Relaxed structures: Pm-3m TbMg(100) on I-4 Cu2ZnSnSe4(100)

9 cells of TbMg(100) on 2 of Cu2ZnSnSe4(100), with [001] along [001]; the film is strained by −0.1% and −0.3% in the plane and +0.3% along its normal. The learned potential PET-MAD placed the film on the substrate, for up to three pairs of terminations. DFT then relaxed up to 6 Å on each side of the interface, with the rest of the substrate held and the rest of the film rigid, and the same atoms of each slab alone.

The interface (32 Cu, 36 Mg, 64 Se, 16 Sn, 36 Tb and 16 Zn atoms), relaxed in r2SCAN+rVV10:
200
Lattice="0 11.3305 0 -11.3569 0 0 0 0 50.4" pbc="T T F"
Se -10.402 10.595 6.727
Se -4.723 10.595 6.727
Se -6.516 0.908 6.854
Se -0.837 0.908 6.854
Sn -10.766 3.031 7.937
Sn -5.087 3.031 7.937
Zn -8.546 0.097 8.239
Zn -2.868 0.097 8.239
Cu -10.887 9.152 8.457
Cu -5.208 9.152 8.457
Cu -8.607 5.533 9.1
Cu -2.928 5.533 9.1
Se -10.125 7.155 9.522
Se -4.447 7.155 9.522
Se -6.988 4.069 9.633
Se -1.309 4.069 9.633
Se -7.102 9.961 9.609
Se -1.424 9.961 9.609
Se -9.851 1.418 9.807
Se -4.173 1.418 9.807
Cu -5.687 11.322 11.022
Cu -0.009 11.322 11.022
Cu -8.482 2.86 11.099
Cu -2.804 2.86 11.099
Zn -5.752 5.606 11.052
Zn -0.074 5.606 11.052
Sn -8.529 8.493 11.109
Sn -2.85 8.493 11.109
Se -7.151 1.359 12.401
Se -1.473 1.359 12.401
Se -9.839 4.307 12.446
Se -4.161 4.307 12.446
Se -7.045 7.024 12.597
Se -1.366 7.024 12.597
Se -10.035 9.972 12.553
Se -4.357 9.972 12.553
Zn -8.518 0 13.919
Zn -2.839 0 13.919
Sn -5.678 2.833 13.919
Sn 0 2.833 13.919
Cu -8.518 5.665 13.919
Cu -2.839 5.665 13.919
Cu -5.678 8.498 13.919
Cu 0 8.498 13.919
Se -9.991 7.024 15.24
Se -4.312 7.024 15.24
Se -7 9.972 15.285
Se -1.322 9.972 15.285
Se -9.884 1.359 15.437
Se -4.205 1.359 15.437
Se -7.196 4.307 15.392
Se -1.518 4.307 15.392
Cu -5.678 0 16.758
Cu 0 0 16.758
Cu -8.518 2.833 16.758
Cu -2.839 2.833 16.758
Zn -5.678 5.665 16.758
Zn 0 5.665 16.758
Sn -8.518 8.498 16.758
Sn -2.839 8.498 16.758
Se -7.151 1.359 18.08
Se -1.473 1.359 18.08
Se -9.839 4.307 18.124
Se -4.161 4.307 18.124
Se -10.035 9.972 18.231
Se -4.357 9.972 18.231
Se -7.045 7.024 18.276
Se -1.366 7.024 18.276
Zn -8.518 0 19.597
Zn -2.839 0 19.597
Sn -5.678 2.833 19.597
Sn 0 2.833 19.597
Cu -8.518 5.665 19.597
Cu -2.839 5.665 19.597
Cu -5.678 8.498 19.597
Cu 0 8.498 19.597
Se -9.991 7.024 20.919
Se -4.312 7.024 20.919
Se -7 9.972 20.964
Se -1.322 9.972 20.964
Se -9.884 1.359 21.115
Se -4.205 1.359 21.115
Se -7.196 4.307 21.07
Se -1.518 4.307 21.07
Cu -5.678 0 22.436
Cu 0 0 22.436
Cu -8.518 2.833 22.436
Cu -2.839 2.833 22.436
Zn -5.678 5.665 22.436
Zn 0 5.665 22.436
Sn -8.518 8.498 22.436
Sn -2.839 8.498 22.436
Se -7.151 1.359 23.758
Se -1.473 1.359 23.758
Se -9.839 4.307 23.803
Se -4.161 4.307 23.803
Se -4.392 9.973 23.912
Se -7.018 7.068 23.963
Se -1.239 7.097 24.024
Se -10.006 9.868 23.993
Zn -3.234 0.433 25.063
Cu -8.405 5.569 25.229
Cu -2.791 5.678 25.15
Zn -8.184 11.079 25.204
Sn -5.267 2.402 25.302
Cu -5.776 8.608 25.435
Sn -11.315 2.838 25.483
Cu -10.771 8.088 25.555
Se -4.168 7.116 26.452
Se -7.228 3.958 26.621
Se -2.284 3.815 26.788
Se -10.385 5.934 26.785
Se -6.297 10.556 26.924
Se -9.796 0.244 27.031
Cu -9.204 2.594 27.139
Zn -6.447 6.441 27.082
Sn -8.353 8.298 27.074
Se -2.842 0.343 27.487
Se -0.582 8.995 27.615
Sn -3.204 9.049 28.15
Tb -0.417 4.433 28.684
Cu -2.449 2.391 28.762
Cu -9.769 9.479 28.933
Zn -9.64 6.614 28.994
Tb -7.892 0.295 29.09
Tb -0.445 0.253 29.057
Cu -5.783 9.62 29.128
Se -5.857 2.269 29.397
Tb -7.798 4.275 29.444
Se -9.942 2.454 29.546
Se -2.279 6.26 29.622
Se -5.854 6.236 29.702
Tb -4.021 0.282 30.118
Tb -4.027 4.192 30.302
Tb -0.387 8.151 30.34
Tb -7.86 8.094 30.511
Tb -4.093 8.062 30.884
Mg -1.914 2.282 31.845
Mg -9.816 10.294 31.892
Mg -9.803 5.892 31.998
Mg -6.166 2.308 32.117
Mg -6.156 10.201 32.101
Mg -9.685 2.375 32.161
Mg -1.982 10.168 32.175
Mg -6.087 5.884 32.338
Mg -1.996 5.923 32.264
Tb -4.056 0.478 34.067
Tb -4.012 4.133 34.077
Tb -7.897 8.041 34.086
Tb -0.231 8.051 34.063
Tb -7.911 0.45 34.226
Tb -7.911 4.209 34.224
Tb -4.072 8.032 34.179
Tb -0.255 0.501 34.251
Tb -0.274 4.196 34.262
Mg -9.749 2.344 36.05
Mg -5.963 2.344 36.05
Mg -2.178 2.344 36.05
Mg -9.749 6.121 36.05
Mg -5.963 6.121 36.05
Mg -2.178 6.121 36.05
Mg -9.749 9.898 36.05
Mg -5.963 9.898 36.05
Mg -2.178 9.898 36.05
Tb -7.856 0.456 37.951
Tb -4.071 0.456 37.951
Tb -0.285 0.456 37.951
Tb -7.856 4.232 37.951
Tb -4.071 4.232 37.951
Tb -0.285 4.232 37.951
Tb -7.856 8.009 37.951
Tb -4.071 8.009 37.951
Tb -0.285 8.009 37.951
Mg -9.748 2.344 39.837
Mg -5.962 2.344 39.837
Mg -2.176 2.344 39.837
Mg -9.748 6.12 39.837
Mg -5.962 6.12 39.837
Mg -2.176 6.12 39.837
Mg -9.748 9.897 39.837
Mg -5.962 9.897 39.837
Mg -2.176 9.897 39.837
Tb -7.858 0.455 41.758
Tb -4.073 0.455 41.758
Tb -0.287 0.455 41.758
Tb -7.858 4.232 41.758
Tb -4.073 4.232 41.758
Tb -0.287 4.232 41.758
Tb -7.858 8.009 41.758
Tb -4.073 8.009 41.758
Tb -0.287 8.009 41.758
Mg -9.749 2.344 43.716
Mg -5.964 2.344 43.716
Mg -2.178 2.344 43.716
Mg -9.749 6.12 43.716
Mg -5.964 6.12 43.716
Mg -2.178 6.12 43.716
Mg -9.749 9.897 43.716
Mg -5.964 9.897 43.716
Mg -2.178 9.897 43.716

The strained slab of Pm-3m TbMg(100) alone (36 Mg and 36 Tb atoms), relaxed in r2SCAN+rVV10:
72
Lattice="0 11.3305 0 -11.3569 0 0 0 0 26.88" pbc="T T F"
Tb -7.878 0.45 6.885
Tb -4.092 0.45 6.885
Tb -0.306 0.45 6.885
Tb -7.878 4.227 6.885
Tb -4.092 4.227 6.885
Tb -0.306 4.227 6.885
Tb -7.878 8.004 6.885
Tb -4.092 8.004 6.885
Tb -0.306 8.004 6.885
Mg -9.77 2.339 8.697
Mg -5.985 2.339 8.697
Mg -2.199 2.339 8.697
Mg -9.77 6.115 8.697
Mg -5.985 6.115 8.697
Mg -2.199 6.115 8.697
Mg -9.77 9.892 8.697
Mg -5.985 9.892 8.697
Mg -2.199 9.892 8.697
Tb -7.877 0.45 10.549
Tb -4.092 0.45 10.549
Tb -0.306 0.45 10.549
Tb -7.877 4.227 10.549
Tb -4.092 4.227 10.549
Tb -0.306 4.227 10.549
Tb -7.877 8.004 10.549
Tb -4.092 8.004 10.549
Tb -0.306 8.004 10.549
Mg -9.77 2.338 12.436
Mg -5.984 2.338 12.436
Mg -2.199 2.338 12.436
Mg -9.77 6.115 12.436
Mg -5.984 6.115 12.436
Mg -2.199 6.115 12.436
Mg -9.77 9.892 12.436
Mg -5.984 9.892 12.436
Mg -2.199 9.892 12.436
Tb -7.877 0.45 14.337
Tb -4.092 0.45 14.337
Tb -0.306 0.45 14.337
Tb -7.877 4.227 14.337
Tb -4.092 4.227 14.337
Tb -0.306 4.227 14.337
Tb -7.877 8.003 14.337
Tb -4.092 8.003 14.337
Tb -0.306 8.003 14.337
Mg -9.769 2.338 16.223
Mg -5.983 2.338 16.223
Mg -2.197 2.338 16.223
Mg -9.769 6.115 16.223
Mg -5.983 6.115 16.223
Mg -2.197 6.115 16.223
Mg -9.769 9.891 16.223
Mg -5.983 9.891 16.223
Mg -2.197 9.891 16.223
Tb -7.879 0.449 18.143
Tb -4.094 0.449 18.143
Tb -0.308 0.449 18.143
Tb -7.879 4.226 18.143
Tb -4.094 4.226 18.143
Tb -0.308 4.226 18.143
Tb -7.879 8.003 18.143
Tb -4.094 8.003 18.143
Tb -0.308 8.003 18.143
Mg -9.77 2.338 20.102
Mg -5.985 2.338 20.102
Mg -2.199 2.338 20.102
Mg -9.77 6.115 20.102
Mg -5.985 6.115 20.102
Mg -2.199 6.115 20.102
Mg -9.77 9.891 20.102
Mg -5.985 9.891 20.102
Mg -2.199 9.891 20.102

The interface (32 Cu, 36 Mg, 64 Se, 16 Sn, 36 Tb and 16 Zn atoms), relaxed in r2SCAN+rVV10:
200
Lattice="0 11.3305 0 -11.3569 0 0 0 0 50.4" pbc="T T F"
Se -6.962 1.289 6.649
Se -1.283 1.289 6.649
Se -10.046 4.441 6.571
Se -4.368 4.441 6.571
Sn -11.322 2.936 8.035
Sn -5.643 2.936 8.035
Zn -8.285 0.709 8.42
Zn -2.607 0.709 8.42
Cu -8.791 5.009 8.361
Cu -3.113 5.009 8.361
Cu -11.356 8.505 9.271
Cu -5.677 8.505 9.271
Se -9.837 6.89 9.567
Se -4.159 6.89 9.567
Se -7.218 10.083 9.612
Se -1.54 10.083 9.612
Se -10.019 1.431 9.803
Se -4.341 1.431 9.803
Se -7.129 4.235 9.772
Se -1.451 4.235 9.772
Cu -8.538 2.809 11.105
Cu -2.86 2.809 11.105
Zn -5.682 5.664 11.112
Zn -0.003 5.664 11.112
Sn -8.537 8.485 11.147
Sn -2.859 8.485 11.147
Cu -5.727 11.252 11.106
Cu -0.049 11.252 11.106
Se -7.151 1.359 12.453
Se -1.473 1.359 12.453
Se -9.839 4.307 12.498
Se -4.161 4.307 12.498
Se -7.045 7.024 12.649
Se -1.366 7.024 12.649
Se -10.035 9.972 12.605
Se -4.357 9.972 12.605
Zn -8.518 0 13.971
Zn -2.839 0 13.971
Sn -5.678 2.833 13.971
Sn 0 2.833 13.971
Cu -8.518 5.665 13.971
Cu -2.839 5.665 13.971
Cu -5.678 8.498 13.971
Cu 0 8.498 13.971
Se -9.991 7.024 15.293
Se -4.312 7.024 15.293
Se -7 9.972 15.337
Se -1.322 9.972 15.337
Se -7.196 4.307 15.444
Se -1.518 4.307 15.444
Se -9.884 1.359 15.489
Se -4.205 1.359 15.489
Cu -5.678 0 16.81
Cu 0 0 16.81
Cu -8.518 2.833 16.81
Cu -2.839 2.833 16.81
Zn -5.678 5.665 16.81
Zn 0 5.665 16.81
Sn -8.518 8.498 16.81
Sn -2.839 8.498 16.81
Se -7.151 1.359 18.132
Se -1.473 1.359 18.132
Se -9.839 4.307 18.177
Se -4.161 4.307 18.177
Se -7.045 7.024 18.328
Se -1.366 7.024 18.328
Se -10.035 9.972 18.283
Se -4.357 9.972 18.283
Zn -8.518 0 19.649
Zn -2.839 0 19.649
Sn -5.678 2.833 19.649
Sn 0 2.833 19.649
Cu -8.518 5.665 19.649
Cu -2.839 5.665 19.649
Cu -5.678 8.498 19.649
Cu 0 8.498 19.649
Se -9.991 7.024 20.971
Se -4.312 7.024 20.971
Se -7 9.972 21.016
Se -1.322 9.972 21.016
Se -7.196 4.307 21.122
Se -1.518 4.307 21.122
Se -9.884 1.359 21.167
Se -4.205 1.359 21.167
Cu -5.678 0 22.489
Cu 0 0 22.489
Cu -8.518 2.833 22.489
Cu -2.839 2.833 22.489
Zn -5.678 5.665 22.489
Zn 0 5.665 22.489
Sn -8.518 8.498 22.489
Sn -2.839 8.498 22.489
Se -7.151 1.359 23.81
Se -1.473 1.359 23.81
Se -9.839 4.307 23.855
Se -4.161 4.307 23.855
Se -7.029 7.05 23.949
Se -4.32 10.04 23.921
Se -1.343 7.03 23.998
Se -10.076 9.993 23.956
Cu -2.673 5.523 25.306
Cu -8.663 5.905 25.305
Cu -5.505 8.49 25.253
Zn -8.509 11.32 25.259
Zn -2.89 0.116 25.398
Sn -11.304 2.757 25.366
Cu -0.117 8.704 25.359
Sn -5.862 3.07 25.466
Se -4.382 6.746 26.436
Zn -6.473 5.497 26.531
Se -7.057 9.865 26.474
Se -10.401 6.997 26.597
Se -2.022 9.418 26.621
Se -1.515 4.072 26.916
Se -9.982 1.105 27.046
Se -4.129 1.501 27.091
Cu -0.321 10.892 27.258
Sn -7.928 7.537 27.506
Cu -5.618 11.191 27.739
Se -8.701 4.281 28.027
Cu -2.161 2.412 28.7
Tb -3.847 8.107 28.739
Tb -11.216 8.271 28.89
Cu -9.097 2.24 29.156
Tb -11.336 4.266 29.283
Sn -1.95 10.43 29.273
Zn -9.238 6.217 29.588
Se -1.799 6.393 29.614
Se -5.592 6.129 29.751
Se -9.271 10.035 29.752
Se -5.626 10.032 29.817
Tb -11.135 0.75 30.238
Tb -4.002 0.947 30.211
Tb -7.398 4.152 30.521
Tb -3.562 4.411 30.489
Tb -7.447 8.099 30.66
Tb -7.518 0.569 30.801
Mg -1.672 2.528 32.256
Mg -9.566 2.61 32.302
Mg -9.58 6.237 32.288
Mg -1.691 6.423 32.314
Mg -1.752 9.946 32.282
Mg -9.603 9.902 32.413
Mg -5.491 2.542 32.521
Mg -5.384 6.327 32.477
Mg -5.371 9.968 32.511
Tb -11.251 0.607 34.333
Tb -7.509 0.602 34.304
Tb -3.588 0.632 34.302
Tb -7.507 4.392 34.306
Tb -3.569 4.384 34.306
Tb -7.489 8.156 34.311
Tb -11.291 4.372 34.373
Tb -11.252 8.141 34.484
Tb -3.61 8.145 34.466
Mg -9.343 2.491 36.236
Mg -5.558 2.491 36.236
Mg -1.772 2.491 36.236
Mg -9.343 6.268 36.236
Mg -5.558 6.268 36.236
Mg -1.772 6.268 36.236
Mg -9.343 10.045 36.236
Mg -5.558 10.045 36.236
Mg -1.772 10.045 36.236
Tb -11.236 0.603 38.137
Tb -7.45 0.603 38.137
Tb -3.665 0.603 38.137
Tb -11.236 4.38 38.137
Tb -7.45 4.38 38.137
Tb -3.665 4.38 38.137
Tb -11.236 8.156 38.137
Tb -7.45 8.156 38.137
Tb -3.665 8.156 38.137
Mg -9.342 2.491 40.023
Mg -5.556 2.491 40.023
Mg -1.771 2.491 40.023
Mg -9.342 6.268 40.023
Mg -5.556 6.268 40.023
Mg -1.771 6.268 40.023
Mg -9.342 10.044 40.023
Mg -5.556 10.044 40.023
Mg -1.771 10.044 40.023
Tb -11.238 0.603 41.943
Tb -7.453 0.603 41.943
Tb -3.667 0.603 41.943
Tb -11.238 4.379 41.943
Tb -7.453 4.379 41.943
Tb -3.667 4.379 41.943
Tb -11.238 8.156 41.943
Tb -7.453 8.156 41.943
Tb -3.667 8.156 41.943
Mg -9.344 2.491 43.902
Mg -5.558 2.491 43.902
Mg -1.772 2.491 43.902
Mg -9.344 6.268 43.902
Mg -5.558 6.268 43.902
Mg -1.772 6.268 43.902
Mg -9.344 10.044 43.902
Mg -5.558 10.044 43.902
Mg -1.772 10.044 43.902
